Relaxed structures from a DFT study of Zr on W's site at the top of the slip by 1/2[11-1] on (112) in W (Im-3m)

They can include metastable forms and reference structures, such as a clean host or a free molecule. Learned potentials proposed many of the starting structures, and made any amorphous part.

A guest at one site (W101Zr), relaxed in r2SCAN with the slip held:
102
Lattice="0 -8.9631 0 8.2331 4.4815 0 0.6495 -2.2408 22.1807" pbc="T T T"
W 0.915 -6.723 0.543
W 3.659 -6.722 0.544
W 0.916 -2.24 0.544
W 3.658 -2.241 0.544
W 6.404 -2.241 0.544
W 6.404 2.241 0.543
W 1.829 -4.482 1.833
W 4.574 -4.482 1.835
W 7.318 -4.481 1.834
W 1.83 0 1.837
W 4.574 0.001 1.836
W 7.318 0 1.834
W 2.744 -6.724 3.126
W 2.745 -2.239 3.126
W 5.487 -2.239 3.124
W 8.234 -2.242 3.125
W 5.488 2.239 3.124
W 8.234 2.242 3.124
W 0.913 -8.963 4.416
W 0.916 -4.482 4.413
W 3.657 -4.482 4.41
W 6.406 -4.481 4.416
W 3.658 0 4.424
W 6.404 0 4.417
W 1.829 -6.724 5.708
W 4.577 -6.721 5.709
W 1.829 -2.239 5.708
W 4.577 -2.242 5.709
W 7.315 -2.247 5.7
W 7.316 2.247 5.701
W 2.75 -4.482 6.974
W 5.464 -4.481 6.973
W 8.226 -4.482 7.008
W 2.751 0 6.987
W 5.506 -0.001 6.984
W 8.236 0.001 6.981
W 0.9 -6.688 8.278
W 3.672 -6.735 8.287
W 0.9 -2.276 8.278
W 3.669 -2.228 8.289
W 6.408 -2.245 8.285
W 6.406 2.246 8.284
W 1.84 -4.482 9.552
W 4.527 -4.48 9.574
W 7.147 -4.482 9.576
W 4.732 0 9.581
W 7.371 0 9.596
Zr 1.827 -8.964 9.68
W 4.293 -6.721 11.095
W 1.556 -6.616 11.146
W 1.56 -2.349 11.146
W 4.29 -2.24 11.098
W 7.074 -2.239 11.094
W 7.08 2.239 11.095
W 2.493 -4.482 12.401
W 5.229 -4.482 12.385
W 7.986 -4.482 12.383
W 5.216 0.001 12.383
W 7.944 0.001 12.422
W 2.473 -8.963 12.466
W 0.645 -6.713 13.709
W 3.401 -6.719 13.706
W 6.136 -6.718 13.687
W 0.644 -2.249 13.71
W 3.401 -2.244 13.706
W 6.136 -2.246 13.688
W 1.564 -8.963 14.978
W 1.563 -4.482 14.983
W 4.309 -4.482 14.972
W 7.053 -4.481 14.971
W 4.317 0 14.979
W 7.046 0 14.978
W 2.479 -6.723 16.273
W 5.225 -6.721 16.269
W 2.48 -2.24 16.273
W 5.224 -2.242 16.269
W 7.966 -2.243 16.27
W 7.966 2.243 16.27
W 0.649 -8.963 17.563
W 3.394 -8.963 17.559
W 0.648 -4.481 17.562
W 3.395 -4.481 17.56
W 6.138 -4.482 17.557
W 6.139 0 17.561
W 1.564 -6.722 18.852
W 4.309 -6.722 18.851
W 7.052 -6.723 18.853
W 1.564 -2.241 18.852
W 4.309 -2.242 18.851
W 7.053 -2.24 18.853
W 2.48 -8.963 20.142
W 2.479 -4.481 20.141
W 5.223 -4.482 20.141
W 7.968 -4.481 20.141
W 5.223 0 20.142
W 7.967 -0.001 20.143
W 0.65 -6.723 21.433
W 3.394 -6.722 21.433
W 6.138 -6.723 21.433
W 0.65 -2.241 21.434
W 3.394 -2.241 21.434
W 6.138 -2.241 21.433

A guest at one site (W101Zr), relaxed in r2SCAN with the slip held:
102
Lattice="0 -8.9631 0 8.2331 4.4815 0 0.6495 -2.2408 22.1807" pbc="T T T"
W 0.916 -6.723 0.544
W 3.66 -6.722 0.541
W 0.914 -2.241 0.542
W 3.66 -2.241 0.542
W 6.402 -2.241 0.541
W 6.403 2.241 0.543
W 1.831 -4.482 1.833
W 4.572 -4.483 1.833
W 7.319 -4.481 1.832
W 1.831 0 1.834
W 4.572 0.002 1.833
W 7.319 0 1.832
W 2.741 -6.722 3.132
W 2.745 -2.241 3.123
W 5.491 -2.241 3.122
W 8.229 -2.241 3.119
W 5.491 2.241 3.126
W 8.235 2.241 3.124
W 0.915 -8.967 4.413
W 0.915 -4.477 4.413
W 3.664 -4.477 4.413
W 6.399 -4.479 4.41
W 3.664 -0.005 4.413
W 6.399 -0.002 4.41
W 1.839 -6.723 5.681
W 4.574 -6.722 5.712
W 1.835 -2.241 5.704
W 4.567 -2.241 5.703
W 7.314 -2.241 5.713
W 7.315 2.241 5.71
W 2.752 -4.481 6.995
W 5.49 -4.483 6.987
W 8.223 -4.511 6.977
W 2.752 0 6.995
W 5.491 0.001 6.987
W 8.224 0.03 6.976
W 3.716 -6.722 8.303
W 0.916 -2.24 8.291
W 3.675 -2.241 8.28
W 6.345 -2.241 8.296
W 6.408 2.24 8.297
Zr 0.894 -6.722 8.355
W 1.846 -9.041 9.631
W 4.575 -4.48 9.595
W 7.3 -4.502 9.595
W 1.841 -4.404 9.631
W 4.578 -0.002 9.595
W 7.304 0.021 9.595
W 1.578 -6.722 11.149
W 4.318 -6.723 11.11
W 1.557 -2.241 11.129
W 4.291 -2.241 11.096
W 7.058 -2.24 11.104
W 7.049 2.24 11.115
W 2.481 -8.963 12.411
W 2.482 -4.482 12.411
W 5.224 -4.482 12.393
W 7.965 -4.48 12.394
W 5.224 0 12.393
W 7.965 -0.001 12.395
W 0.648 -6.722 13.696
W 3.4 -6.723 13.7
W 6.139 -6.722 13.699
W 0.648 -2.241 13.703
W 3.393 -2.241 13.695
W 6.135 -2.241 13.688
W 1.564 -8.962 14.975
W 1.564 -4.483 14.976
W 4.31 -4.481 14.974
W 7.051 -4.481 14.972
W 4.31 0 14.974
W 7.051 -0.002 14.973
W 2.479 -6.722 16.267
W 5.224 -6.722 16.267
W 2.479 -2.24 16.267
W 5.223 -2.241 16.264
W 7.967 -2.241 16.263
W 7.968 2.241 16.266
W 0.649 -8.962 17.558
W 3.395 -8.963 17.557
W 0.649 -4.482 17.558
W 3.394 -4.481 17.557
W 6.139 -4.482 17.558
W 6.138 0 17.557
W 1.564 -6.722 18.848
W 4.309 -6.722 18.849
W 7.053 -6.723 18.848
W 1.565 -2.241 18.848
W 4.309 -2.241 18.848
W 7.053 -2.24 18.849
W 2.479 -8.963 20.139
W 2.479 -4.481 20.14
W 5.223 -4.482 20.139
W 7.969 -4.482 20.14
W 5.223 0 20.14
W 7.968 0 20.139
W 0.649 -6.723 21.431
W 3.393 -6.722 21.43
W 6.139 -6.722 21.43
W 0.649 -2.241 21.431
W 3.393 -2.241 21.43
W 6.139 -2.241 21.43

A guest at one site (W101Zr), relaxed in r2SCAN with the slip held:
102
Lattice="0 -8.9631 0 8.2331 4.4815 0 0.6495 -2.2408 22.1807" pbc="T T T"
W 0.915 -6.722 0.54
W 3.66 -6.722 0.542
W 0.915 -2.241 0.54
W 3.66 -2.241 0.541
W 6.402 -2.239 0.54
W 6.402 2.239 0.54
W 1.831 -4.481 1.834
W 4.575 -4.482 1.832
W 7.318 -4.482 1.829
W 1.827 0 1.826
W 4.572 0 1.839
W 7.321 0 1.836
W 2.743 -6.717 3.122
W 2.744 -2.246 3.122
W 5.493 -2.246 3.122
W 8.229 -2.242 3.118
W 5.493 2.245 3.122
W 8.229 2.242 3.118
W 0.905 -8.963 4.411
W 0.912 -4.482 4.422
W 3.665 -4.481 4.415
W 6.399 -4.481 4.41
W 3.669 0 4.379
W 6.405 0 4.416
W 1.818 -6.687 5.696
W 4.584 -6.715 5.714
W 1.818 -2.276 5.697
W 4.584 -2.249 5.714
W 7.319 -2.241 5.712
W 7.319 2.241 5.712
W 2.743 -4.481 7.003
W 5.498 -4.481 6.996
W 8.194 -4.481 6.994
Zr 2.747 0 7.011
W 5.529 0 7.001
W 8.222 0 7
W 0.903 -6.715 8.313
W 3.669 -6.687 8.328
W 3.67 -2.276 8.33
W 0.901 -2.248 8.313
W 6.406 -2.24 8.308
W 6.406 2.24 8.308
W 1.808 -8.964 9.641
W 1.81 -4.482 9.601
W 4.587 -4.482 9.589
W 7.314 -4.48 9.597
W 4.597 0.001 9.607
W 7.327 0 9.603
W 1.571 -6.709 11.117
W 4.302 -6.726 11.116
W 1.573 -2.255 11.117
W 4.302 -2.238 11.117
W 7.053 -2.236 11.108
W 7.052 2.238 11.107
W 2.479 -8.963 12.404
W 2.478 -4.482 12.399
W 5.222 -4.482 12.391
W 7.969 -4.482 12.387
W 5.225 0 12.396
W 7.967 0 12.397
W 0.648 -6.722 13.695
W 3.395 -6.722 13.697
W 6.139 -6.722 13.692
W 0.648 -2.241 13.694
W 3.396 -2.241 13.696
W 6.138 -2.241 13.692
W 1.563 -8.963 14.97
W 1.564 -4.481 14.972
W 4.309 -4.482 14.97
W 7.052 -4.482 14.968
W 4.31 0 14.971
W 7.053 0 14.972
W 2.479 -6.723 16.264
W 5.224 -6.722 16.264
W 2.478 -2.241 16.264
W 5.224 -2.241 16.265
W 7.968 -2.241 16.263
W 7.968 2.241 16.264
W 0.649 -8.963 17.555
W 3.394 -8.963 17.555
W 0.649 -4.481 17.555
W 3.394 -4.482 17.555
W 6.139 -4.482 17.554
W 6.139 0 17.555
W 1.564 -6.722 18.847
W 4.309 -6.722 18.846
W 7.053 -6.723 18.846
W 1.565 -2.241 18.847
W 4.309 -2.241 18.845
W 7.052 -2.241 18.847
W 2.479 -8.963 20.138
W 2.479 -4.481 20.137
W 5.223 -4.482 20.137
W 7.968 -4.482 20.136
W 5.223 0 20.137
W 7.969 0.001 20.137
W 0.65 -6.722 21.43
W 3.393 -6.722 21.43
W 6.138 -6.722 21.429
W 0.648 -2.241 21.429
W 3.395 -2.241 21.431
W 6.14 -2.241 21.428

A guest at one site (W101Zr), relaxed in r2SCAN with the slip held:
102
Lattice="0 -8.9631 0 8.2331 4.4815 0 0.6495 -2.2408 22.1807" pbc="T T T"
Zr 0.915 -6.722 0.548
W 0.915 -2.241 0.548
W 3.672 -2.241 0.542
W 6.363 -2.241 0.546
W 3.7 -6.722 0.55
W 6.391 2.241 0.554
W 7.308 -4.488 1.849
W 7.308 0.006 1.85
W 4.572 -4.481 1.85
W 1.842 -4.444 1.863
W 1.842 -0.037 1.863
W 4.572 -0.001 1.85
W 2.747 -2.241 3.139
W 5.486 -2.241 3.144
W 8.228 2.241 3.146
W 2.753 -6.722 3.151
W 8.225 -2.241 3.179
W 5.493 2.241 3.15
W 0.915 -8.969 4.441
W 0.916 -4.476 4.441
W 3.663 -4.483 4.442
W 6.399 -4.486 4.44
W 3.663 0.001 4.443
W 6.399 0.004 4.44
W 1.833 -6.722 5.737
W 4.574 -6.722 5.736
W 1.829 -2.241 5.73
W 4.572 -2.241 5.728
W 7.318 -2.241 5.726
W 7.318 2.241 5.733
W 2.744 -4.481 7.011
W 5.489 -4.48 7.01
W 8.232 -4.482 7.009
W 2.744 0 7.011
W 5.49 -0.001 7.011
W 8.232 0 7.009
W 0.914 -6.722 8.305
W 3.661 -6.722 8.308
W 0.914 -2.241 8.307
W 3.659 -2.241 8.308
W 6.403 -2.241 8.308
W 6.403 2.24 8.308
W 1.83 -8.962 9.593
W 1.829 -4.482 9.593
W 4.574 -4.482 9.594
W 7.319 -4.482 9.594
W 4.574 0.001 9.595
W 7.319 0 9.594
W 1.564 -6.722 11.099
W 4.308 -6.722 11.1
W 1.565 -2.241 11.098
W 4.309 -2.241 11.098
W 7.053 -2.241 11.1
W 7.053 2.241 11.1
W 2.479 -8.963 12.383
W 2.479 -4.481 12.385
W 5.223 -4.481 12.385
W 7.969 -4.482 12.385
W 5.223 0 12.386
W 7.968 0 12.385
W 0.65 -6.723 13.682
W 3.394 -6.722 13.682
W 6.138 -6.722 13.681
W 0.65 -2.241 13.682
W 3.393 -2.241 13.682
W 6.138 -2.241 13.681
W 1.566 -8.963 14.961
W 1.564 -4.482 14.96
W 4.309 -4.481 14.96
W 7.052 -4.481 14.959
W 4.309 0 14.959
W 7.053 0 14.961
W 2.48 -6.722 16.254
W 5.223 -6.724 16.253
W 2.48 -2.241 16.254
W 5.222 -2.24 16.252
W 7.968 -2.24 16.252
W 7.968 2.241 16.252
W 0.646 -8.963 17.539
W 0.651 -4.481 17.547
W 3.395 -4.482 17.544
W 6.138 -4.482 17.541
W 6.141 0 17.549
W 3.393 -8.963 17.55
W 1.564 -6.717 18.835
W 4.313 -6.718 18.835
W 7.049 -6.721 18.833
W 1.563 -2.246 18.835
W 4.313 -2.245 18.835
W 7.049 -2.242 18.832
W 2.487 -8.963 20.096
W 2.485 -4.481 20.129
W 5.219 -4.482 20.125
W 7.958 -4.482 20.124
W 5.226 0 20.132
W 7.965 0 20.138
W 0.637 -6.685 21.412
W 3.405 -6.715 21.426
W 6.14 -6.723 21.425
W 0.637 -2.277 21.412
W 3.405 -2.248 21.426
W 6.14 -2.24 21.426

A guest at one site (W101Zr), relaxed in r2SCAN with the slip held:
102
Lattice="0 -8.9631 0 8.2331 4.4815 0 0.6495 -2.2408 22.1807" pbc="T T T"
W 0.927 -6.759 0.57
W 3.658 -6.723 0.557
W 0.927 -2.205 0.57
W 3.658 -2.24 0.557
W 6.393 -2.248 0.556
W 6.393 2.248 0.556
W 1.833 0 1.844
W 1.839 -4.482 1.858
W 4.578 -4.481 1.857
W 7.313 -4.482 1.853
W 4.571 0 1.85
W 7.31 0 1.886
W 2.748 -6.722 3.15
W 2.748 -2.242 3.149
W 5.484 -2.245 3.147
W 8.234 -2.247 3.148
W 5.484 2.245 3.147
W 8.234 2.247 3.147
W 0.914 -8.963 4.435
W 0.918 -4.481 4.443
W 3.66 -4.481 4.441
W 6.403 -4.482 4.438
W 3.657 0 4.433
W 6.404 0 4.431
W 1.83 -6.723 5.731
W 4.575 -6.724 5.731
W 1.829 -2.241 5.731
W 4.575 -2.24 5.731
W 7.318 -2.241 5.729
W 7.318 2.241 5.729
W 2.746 -4.482 7.009
W 5.489 -4.482 7.008
W 8.234 -4.482 7.008
W 2.745 0 7.008
W 5.488 0 7.009
W 8.231 0 7.007
W 0.914 -6.722 8.305
W 3.659 -6.722 8.308
W 0.915 -2.241 8.306
W 3.659 -2.241 8.307
W 6.404 -2.241 8.306
W 6.404 2.241 8.306
W 1.829 -8.964 9.591
W 1.828 -4.481 9.591
W 4.574 -4.481 9.591
W 7.318 -4.482 9.591
W 4.575 0 9.591
W 7.319 0 9.593
W 1.564 -6.723 11.096
W 4.307 -6.722 11.097
W 1.564 -2.24 11.097
W 4.309 -2.241 11.097
W 7.054 -2.241 11.097
W 7.053 2.241 11.098
W 2.479 -8.963 12.382
W 2.479 -4.481 12.382
W 5.223 -4.481 12.381
W 7.968 -4.481 12.383
W 5.223 -0.001 12.381
W 7.968 0 12.383
W 0.651 -6.722 13.681
W 3.395 -6.722 13.68
W 6.138 -6.722 13.68
W 0.649 -2.241 13.68
W 3.394 -2.241 13.68
W 6.137 -2.241 13.679
W 1.565 -8.963 14.959
W 1.565 -4.481 14.959
W 4.308 -4.483 14.958
W 7.053 -4.482 14.957
W 4.308 0.001 14.958
W 7.053 0 14.957
W 5.223 -2.241 16.247
W 7.965 -2.241 16.245
W 2.479 -6.722 16.257
W 5.226 -6.722 16.255
W 2.48 -2.241 16.25
W 7.969 2.241 16.253
W 0.649 -8.969 17.541
W 3.398 -8.967 17.541
W 0.649 -4.476 17.541
W 3.399 -4.477 17.541
W 6.134 -4.481 17.539
W 6.134 -0.001 17.539
W 1.572 -6.722 18.803
W 4.311 -6.722 18.838
W 7.05 -6.722 18.844
W 1.57 -2.241 18.836
W 4.305 -2.241 18.832
W 7.044 -2.241 18.83
W 2.49 -8.97 20.132
W 2.49 -4.475 20.132
W 5.225 -4.482 20.131
W 7.955 -4.518 20.118
W 5.225 0 20.131
W 7.956 0.036 20.118
Zr 0.649 -6.722 21.434
W 3.434 -6.722 21.436
W 6.126 -6.722 21.44
W 0.649 -2.241 21.434
W 3.406 -2.241 21.429
W 6.098 -2.241 21.433
